Relaxed surfaces of CaB2C6 (P6/mmm)

Miller indices refer to the conventional cell with roughly a = 5.2 Å, c = 4.4 Å. A slab's termination, or an adsorbate's site, needn't be the most stable one. Unless it was free, the lattice is the bulk crystal's, which may come from another functional.

A (0001) slab (12 B, 36 C and 6 Ca atoms), relaxed in r2SCAN+rVV10:
54
Lattice="5.1845 0 0 0 8.9798 0 0 0 28.2334" pbc="T T F"
Ca 0 0 7.742
C 2.592 3.051 9.645
C 1.344 3.77 9.639
C 3.84 3.77 9.639
C 1.344 5.21 9.639
C 3.84 5.21 9.639
C 2.592 5.929 9.645
B 2.592 1.505 9.716
B 0 3.001 9.686
B 0 5.979 9.686
B 2.592 7.475 9.716
C 1.267 0.731 9.759
C 3.918 0.731 9.759
C 0 1.466 9.754
C 0 7.514 9.754
C 1.267 8.248 9.759
C 3.918 8.248 9.759
Ca 0 0 11.92
Ca 2.592 4.49 11.868
C 1.26 0.727 14.141
C 3.925 0.727 14.141
C 0 1.455 14.133
B 2.592 1.497 14.13
B 0 2.993 14.103
C 2.592 3.035 14.1
C 1.332 3.763 14.092
C 3.852 3.763 14.092
C 1.332 5.217 14.092
C 3.852 5.217 14.092
C 2.592 5.945 14.1
B 0 5.987 14.103
C 0 7.525 14.133
B 2.592 7.483 14.13
C 1.26 8.253 14.141
C 3.925 8.253 14.141
Ca 2.592 4.49 16.313
Ca 0 0 16.366
B 2.592 1.489 18.547
B 0 2.985 18.518
C 2.592 3.024 18.479
C 1.325 3.759 18.474
C 3.859 3.759 18.474
C 1.325 5.221 18.474
C 3.859 5.221 18.474
B 0 5.995 18.518
C 2.592 5.956 18.479
B 2.592 7.491 18.547
C 1.248 0.72 18.594
C 3.937 0.72 18.594
C 0 1.439 18.589
C 0 7.541 18.589
C 1.248 8.26 18.594
C 3.937 8.26 18.594
Ca 2.592 4.49 20.492

A (0001) slab (6 B, 18 C and 3 Ca atoms), relaxed in r2SCAN+rVV10 with the first 9 atoms held:
27
Lattice="5.1845 0 0 -2.5923 4.4899 0 0 0 26.0312" pbc="T T F"
Ca 0 0 11.914
C 1.261 0.728 14.117
C 3.923 0.728 14.117
C 0 1.456 14.117
B 2.592 1.497 14.117
B 0 2.993 14.117
C 2.592 3.034 14.117
C -1.331 3.762 14.117
C 1.331 3.762 14.117
Ca 0 0 7.572
C 1.26 0.727 9.702
C 3.925 0.727 9.702
C 0 1.455 9.702
B 2.592 1.497 9.679
B 0 2.993 9.679
C 2.592 3.035 9.702
C -1.332 3.762 9.702
C 1.332 3.762 9.702
Ca 0 0 16.341
C 1.247 0.72 18.548
C 3.938 0.72 18.548
C 0 1.44 18.548
B 2.592 1.497 18.534
B 0 2.993 18.534
C 2.592 3.05 18.548
C -1.346 3.77 18.548
C 1.346 3.77 18.548
